Relaxed structures from a DFT study of these cases:
- Cl in place of one Si atom in the top plane of the Si-terminated tetragonal WSi2(112) surface
- Cl in place of one Si atom 0.5 Å below the Si-terminated tetragonal WSi2(112) surface
- Cl in place of one Si atom 2.5 Å below the Si-terminated tetragonal WSi2(112) surface
- Cl in place of one Si atom 4.4 Å below the Si-terminated tetragonal WSi2(112) surface

They can include metastable forms, forms that only their symmetry keeps from distorting, and reference structures, such as a clean host or a free molecule. Many lattices were held, and may come from another functional. Learned potentials proposed many of the starting structures, and made any amorphous part.

A slab (1 Cl, 47 Si and 20 W atoms), relaxed in rev-vdW-DF2 with the first 20 atoms held:
68
Lattice="9.1245 0 0 -4.5622 9.0855 0 0 0 24" pbc="T T F"
Si 2.281 3.577 5.5
Si 6.843 3.577 5.5
Si -2.281 8.12 5.5
Si 2.281 8.12 5.5
Si 0 2.423 6.17
Si 4.562 2.423 6.17
Si 0 6.966 6.17
Si 4.562 6.966 6.17
W 2.281 1.302 6.821
W 6.843 1.302 6.821
W -2.281 5.844 6.821
W 2.281 5.844 6.821
Si 0 0.18 7.473
Si 4.562 0.18 7.473
Si 0 4.723 7.473
Si 4.562 4.723 7.473
Si 2.281 3.569 8.143
Si 6.843 3.569 8.143
Si -2.281 8.111 8.143
Si 2.281 8.111 8.143
W -0.006 2.438 8.813
W 4.567 2.439 8.814
W -0.001 6.977 8.808
W 4.562 6.977 8.807
Si 2.281 1.298 9.417
Si 6.842 1.302 9.423
Si -2.282 5.84 9.418
Si 2.28 5.841 9.415
Si -0.001 0.155 10.112
Si 4.565 0.156 10.112
Si -0.001 4.698 10.116
Si 4.565 4.698 10.113
W 2.277 3.559 10.75
W -2.282 8.112 10.745
W 6.846 3.561 10.795
W 2.281 8.114 10.753
Si -0.006 2.445 11.477
Si 4.568 2.446 11.483
Si -0.003 6.987 11.461
Si 4.565 6.982 11.456
Si 2.284 1.283 12.09
Si 6.842 1.302 12.115
Si -2.279 5.827 12.09
Si 2.278 5.837 12.082
W -0.005 0.156 12.734
W 4.569 0.158 12.733
W 0.015 4.713 12.717
W 4.547 4.713 12.701
Si 2.31 3.532 13.319
Si -2.276 8.075 13.331
Si 2.284 8.091 13.34
Si 6.821 3.563 13.48
Si -0.019 2.457 14.241
Si 0.012 6.96 14.214
Si 4.543 6.959 14.226
Si 4.564 2.487 14.329
W 2.283 1.248 14.642
W 2.287 5.782 14.639
W -2.283 5.855 14.627
W 6.853 1.231 14.721
Si 0.003 0.166 15.324
Si 4.536 0.171 15.314
Si -0.122 4.712 15.394
Si 4.632 4.712 15.387
Si 2.01 3.48 15.768
Si -2.359 8.026 15.824
Si 2.209 7.956 15.816
Cl 6.865 2.324 16.863

A slab (1 Cl, 47 Si and 20 W atoms), relaxed in rev-vdW-DF2 with the first 20 atoms held:
68
Lattice="9.1245 0 0 -4.5622 9.0855 0 0 0 24" pbc="T T F"
Si 2.281 3.577 5.5
Si 6.843 3.577 5.5
Si -2.281 8.12 5.5
Si 2.281 8.12 5.5
Si 0 2.423 6.17
Si 4.562 2.423 6.17
Si 0 6.966 6.17
Si 4.562 6.966 6.17
W 2.281 1.302 6.821
W 6.843 1.302 6.821
W -2.281 5.844 6.821
W 2.281 5.844 6.821
Si 0 0.18 7.473
Si 4.562 0.18 7.473
Si 0 4.723 7.473
Si 4.562 4.723 7.473
Si 2.281 3.569 8.143
Si 6.843 3.569 8.143
Si -2.281 8.111 8.143
Si 2.281 8.111 8.143
W -0.004 2.437 8.816
W 4.565 2.438 8.816
W 0.001 6.979 8.812
W 4.56 6.979 8.812
Si 2.28 1.298 9.419
Si 6.843 1.3 9.419
Si -2.283 5.837 9.415
Si 2.28 5.84 9.416
Si 0.004 0.156 10.113
Si 4.562 0.155 10.112
Si -0.001 4.695 10.118
Si 4.567 4.695 10.118
W 2.28 3.559 10.745
W 6.844 3.561 10.781
W -2.28 8.105 10.751
W 2.281 8.114 10.761
Si -0.012 2.445 11.485
Si 4.572 2.445 11.485
Si -0.007 6.978 11.467
Si 4.567 6.977 11.465
Si 2.283 1.289 12.096
Si 6.846 1.296 12.095
Si -2.279 5.814 12.092
Si 2.283 5.833 12.089
W 0.01 0.148 12.726
W 4.558 0.151 12.726
W 0.023 4.703 12.721
W 4.543 4.7 12.718
Si 2.287 3.535 13.326
Si -2.279 8.073 13.331
Si 2.283 8.081 13.337
Si 6.84 3.549 13.51
Si 0.014 6.965 14.248
Si 4.559 6.969 14.246
Si -0.033 2.472 14.307
Si 4.598 2.476 14.318
W 6.85 1.19 14.601
W 2.286 1.259 14.639
W 2.286 5.794 14.648
W -2.278 5.855 14.604
Si 0.025 0.185 15.326
Si 4.563 0.184 15.318
Si -0.104 4.711 15.392
Si 4.656 4.725 15.386
Si 2.22 3.494 15.777
Si 2.335 8.012 15.82
Si -2.24 8.018 15.947
Cl -2.244 8.087 18.045

A slab (1 Cl, 47 Si and 20 W atoms), relaxed in rev-vdW-DF2 with the first 20 atoms held:
68
Lattice="9.1245 0 0 -4.5622 9.0855 0 0 0 24" pbc="T T F"
Si 2.281 3.577 5.5
Si 6.843 3.577 5.5
Si -2.281 8.12 5.5
Si 2.281 8.12 5.5
Si 0 2.423 6.17
Si 4.562 2.423 6.17
Si 0 6.966 6.17
Si 4.562 6.966 6.17
W 2.281 1.302 6.821
W 6.843 1.302 6.821
W -2.281 5.844 6.821
W 2.281 5.844 6.821
Si 0 0.18 7.473
Si 4.562 0.18 7.473
Si 0 4.723 7.473
Si 4.562 4.723 7.473
Si 2.281 3.569 8.143
Si 6.843 3.569 8.143
Si -2.281 8.111 8.143
Si 2.281 8.111 8.143
W -0.002 2.436 8.811
W 4.562 2.437 8.812
W 0.001 6.981 8.812
W 4.562 6.984 8.81
Si 2.279 1.3 9.419
Si 6.845 1.299 9.42
Si -2.281 5.842 9.415
Si 2.28 5.843 9.417
Si 0 0.164 10.142
Si 4.565 0.153 10.11
Si 0 4.694 10.111
Si 4.563 4.698 10.106
W 2.287 3.571 10.756
W 6.837 3.569 10.756
W -2.274 8.11 10.762
W 2.273 8.11 10.776
Si 4.558 6.989 11.435
Si 0.003 2.44 11.467
Si 4.563 2.44 11.453
Si 0.003 6.991 11.453
Si 2.283 1.294 12.092
Si 6.844 1.296 12.093
Si -2.285 5.834 12.085
Si 2.272 5.848 12.096
W -0.001 0.165 12.72
W -0.004 4.699 12.735
W 4.553 4.716 12.725
W 4.571 0.168 12.756
Si 2.28 3.537 13.329
Si 6.858 3.539 13.337
Si -2.293 8.12 13.344
Si 2.329 8.121 13.423
Si -0.044 6.974 14.137
Si 4.532 6.957 14.102
Si -0.014 2.361 14.233
Si 4.55 2.462 14.212
W 2.352 1.246 14.656
W 6.8 1.279 14.662
W -2.3 5.83 14.656
W 2.258 5.782 14.657
Si -0.073 4.737 15.332
Si 4.486 4.766 15.345
Si 4.547 0.228 15.403
Si 1.982 3.443 15.796
Si 6.526 3.519 15.809
Si -2.54 8.095 15.758
Si 1.803 7.88 15.888
Cl 7.905 0.207 16.714

A slab (1 Cl, 47 Si and 20 W atoms), relaxed in rev-vdW-DF2 with the first 20 atoms held:
68
Lattice="9.1245 0 0 -4.5622 9.0855 0 0 0 24" pbc="T T F"
Si 2.281 3.577 5.5
Si 6.843 3.577 5.5
Si -2.281 8.12 5.5
Si 2.281 8.12 5.5
Si 0 2.423 6.17
Si 4.562 2.423 6.17
Si 0 6.966 6.17
Si 4.562 6.966 6.17
W 2.281 1.302 6.821
W 6.843 1.302 6.821
W -2.281 5.844 6.821
W 2.281 5.844 6.821
Si 0 0.18 7.473
Si 4.562 0.18 7.473
Si 0 4.723 7.473
Si 4.562 4.723 7.473
Si 2.281 3.569 8.143
Si 6.843 3.569 8.143
Si -2.281 8.111 8.143
Si 2.281 8.111 8.143
W -0.001 2.437 8.813
W 4.562 2.437 8.809
W 0 6.979 8.816
W 4.561 6.984 8.81
Si 2.278 1.299 9.417
Si 6.844 1.299 9.419
Si -2.282 5.839 9.418
Si 2.279 5.839 9.417
Si 0.001 0.166 10.144
Si 4.565 0.153 10.11
Si 0.002 4.69 10.117
Si 4.562 4.696 10.112
W 2.289 3.568 10.751
W 6.836 3.569 10.753
W -2.282 8.104 10.76
W 2.282 8.104 10.756
Si 4.563 6.984 11.443
Si 0 2.445 11.491
Si 4.56 2.435 11.461
Si -0.003 6.983 11.471
Si 2.278 1.292 12.086
Si 6.849 1.295 12.09
Si -2.27 5.834 12.108
Si 2.272 5.836 12.1
W -0.005 0.159 12.73
W 4.567 0.158 12.708
W 0.001 4.688 12.746
W 4.564 4.711 12.733
Si 2.272 3.538 13.334
Si 6.849 3.537 13.332
Si -2.254 8.099 13.348
Si 2.264 8.108 13.343
Si 4.563 6.96 14.107
Si 0.014 2.328 14.298
Si 4.559 2.45 14.288
Si 0.001 7.029 14.346
W 6.774 1.25 14.643
W 2.35 1.261 14.616
W 2.294 5.818 14.645
W -2.284 5.81 14.666
Si 0.038 4.719 15.327
Si 4.551 4.727 15.342
Si 4.553 0.164 15.36
Si -2.55 8.122 15.746
Si 6.873 3.471 15.786
Si 2.512 8.087 15.754
Si 2.333 3.446 15.938
Cl 2.353 3.497 18.039

A slab (1 Cl, 47 Si and 20 W atoms), relaxed in rev-vdW-DF2 with the first 20 atoms held:
68
Lattice="9.1245 0 0 -4.5622 9.0855 0 0 0 24" pbc="T T F"
Si 2.281 3.577 5.5
Si 6.843 3.577 5.5
Si -2.281 8.12 5.5
Si 2.281 8.12 5.5
Si 0 2.423 6.17
Si 4.562 2.423 6.17
Si 0 6.966 6.17
Si 4.562 6.966 6.17
W 2.281 1.302 6.821
W 6.843 1.302 6.821
W -2.281 5.844 6.821
W 2.281 5.844 6.821
Si 0 0.18 7.473
Si 4.562 0.18 7.473
Si 0 4.723 7.473
Si 4.562 4.723 7.473
Si 2.281 3.569 8.143
Si 6.843 3.569 8.143
Si -2.281 8.111 8.143
Si 2.281 8.111 8.143
W -0.003 2.442 8.825
W 4.567 2.442 8.824
W 0.001 6.983 8.827
W 4.562 6.983 8.825
Si 2.281 1.307 9.42
Si 6.843 1.302 9.412
Si -2.28 5.845 9.411
Si 2.281 5.839 9.418
Si 0.005 0.157 10.114
Si 4.561 0.157 10.113
Si 0.007 4.701 10.101
Si 4.557 4.7 10.099
W 2.281 3.574 10.779
W 6.844 3.573 10.773
W -2.28 8.125 10.773
W 2.282 8.104 10.772
Si 0.008 2.446 11.463
Si 4.557 2.444 11.459
Si 0.014 6.989 11.469
Si 4.55 6.989 11.466
Si 6.847 1.224 12.044
Si 2.284 1.296 12.116
Si 2.284 5.826 12.109
Si -2.28 5.902 12.054
W -0.014 4.692 12.744
W 4.577 4.688 12.74
W -0.001 0.165 12.753
W 4.571 0.166 12.751
Si 2.283 3.545 13.38
Cl 6.842 3.564 13.392
Si -2.281 8.093 13.372
Si 2.281 8.078 13.379
Si 4.511 2.416 14.337
Si 0.005 7.003 14.273
Si 4.562 7.003 14.264
Si 0.041 2.415 14.353
W -2.279 5.797 14.63
W 2.284 1.235 14.691
W 6.84 1.241 14.652
W 2.286 5.793 14.673
Si -0.012 0.138 15.372
Si 4.564 0.132 15.37
Si -0.044 4.704 15.389
Si 4.558 4.718 15.387
Si 2.136 3.464 15.927
Si -2.306 7.988 15.917
Si 2.258 8.047 15.92
Si 6.574 3.431 16.155

A slab (1 Cl, 47 Si and 20 W atoms), relaxed in rev-vdW-DF2 with the first 20 atoms held:
68
Lattice="9.1245 0 0 -4.5622 9.0855 0 0 0 24" pbc="T T F"
Si 2.281 3.577 5.5
Si 6.843 3.577 5.5
Si -2.281 8.12 5.5
Si 2.281 8.12 5.5
Si 0 2.423 6.17
Si 4.562 2.423 6.17
Si 0 6.966 6.17
Si 4.562 6.966 6.17
W 2.281 1.302 6.821
W 6.843 1.302 6.821
W -2.281 5.844 6.821
W 2.281 5.844 6.821
Si 0 0.18 7.473
Si 4.562 0.18 7.473
Si 0 4.723 7.473
Si 4.562 4.723 7.473
Si 2.281 3.569 8.143
Si 6.843 3.569 8.143
Si -2.281 8.111 8.143
Si 2.281 8.111 8.143
W 0.011 2.434 8.811
W 4.552 2.436 8.806
W 0.001 6.984 8.797
W 4.56 6.983 8.797
Si 2.282 1.292 9.418
Si 6.842 1.293 9.427
Si -2.284 5.835 9.422
Si 2.282 5.848 9.419
Si -0.004 0.16 10.131
Si 4.572 0.158 10.112
Si -0.005 4.703 10.109
Si 4.567 4.702 10.111
W 2.28 3.561 10.747
W 6.844 3.556 10.711
W -2.291 8.098 10.749
W 2.291 8.125 10.762
Si -0.013 6.978 11.437
Si 4.576 6.972 11.447
Si -0.043 2.458 11.456
Si 4.608 2.459 11.475
Si 2.293 1.28 12.059
Si -2.282 5.714 12.122
Si 2.294 5.836 12.081
Si 6.843 1.396 12.231
W 4.57 0.138 12.713
W 0.05 4.733 12.712
W 4.523 4.721 12.71
W 0.004 0.155 12.79
Si 2.247 3.524 13.326
Si -2.268 8.031 13.316
Si 2.288 8.09 13.344
Si -0.183 2.479 14.037
Si 4.684 2.426 14.116
Si 4.541 6.942 14.169
Si 0.032 6.979 14.185
W 2.295 1.252 14.582
W -2.241 5.819 14.611
W 2.282 5.754 14.644
W 6.803 1.15 14.82
Si 4.459 0.137 15.304
Si -0.047 4.697 15.361
Si 4.751 4.725 15.357
Si 0.072 0.181 15.454
Si 2.704 3.478 15.753
Si -2.419 7.946 15.801
Si 2.169 7.923 15.817
Si 0.497 2.413 16.445
Cl 6.574 2.384 16.856

A slab (1 Cl, 47 Si and 20 W atoms), relaxed in rev-vdW-DF2 with the first 20 atoms held:
68
Lattice="9.1245 0 0 -4.5622 9.0855 0 0 0 24" pbc="T T F"
Si 2.281 3.577 5.5
Si 6.843 3.577 5.5
Si -2.281 8.12 5.5
Si 2.281 8.12 5.5
Si 0 2.423 6.17
Si 4.562 2.423 6.17
Si 0 6.966 6.17
Si 4.562 6.966 6.17
W 2.281 1.302 6.821
W 6.843 1.302 6.821
W -2.281 5.844 6.821
W 2.281 5.844 6.821
Si 0 0.18 7.473
Si 4.562 0.18 7.473
Si 0 4.723 7.473
Si 4.562 4.723 7.473
Si 2.281 3.569 8.143
Si 6.843 3.569 8.143
Si -2.281 8.111 8.143
Si 2.281 8.111 8.143
W 4.564 2.454 8.744
W -0.003 2.442 8.822
W -0.005 6.98 8.821
W 4.561 6.975 8.832
Si 2.309 1.318 9.45
Si 6.831 1.308 9.436
Si -2.281 5.839 9.431
Si 2.274 5.845 9.424
Si 0.01 0.145 10.109
Si 4.567 0.107 10.067
Si 0.014 4.698 10.116
Si 4.543 4.696 10.065
W 2.241 3.59 10.765
W 6.84 3.552 10.793
W -2.278 8.104 10.786
W 2.288 8.117 10.793
Si 0.006 2.441 11.48
Si 0.005 6.991 11.495
Si 4.57 6.96 11.485
Cl 4.656 2.41 11.679
Si 2.218 1.267 12.142
Si -2.277 5.826 12.117
Si 2.293 5.828 12.112
Si 6.965 1.247 12.159
W 4.575 4.62 12.729
W 0.007 4.682 12.745
W 0.024 0.116 12.755
W 4.583 0.14 12.757
Si 2.293 3.539 13.384
Si 6.872 3.546 13.42
Si -2.253 8.074 13.392
Si 2.294 8.069 13.398
Si 0.015 6.989 14.24
Si 0.015 2.455 14.285
Si 4.576 7.042 14.339
Si 4.579 2.488 14.612
W 2.309 1.248 14.7
W 6.85 1.25 14.698
W -2.272 5.796 14.681
W 2.305 5.791 14.674
Si 4.575 0.122 15.37
Si 0.009 0.174 15.395
Si 0.005 4.724 15.366
Si 4.575 4.751 15.376
Si 2.167 3.478 15.935
Si -2.278 8.015 15.949
Si 6.899 3.484 15.978
Si 2.228 8.01 15.952
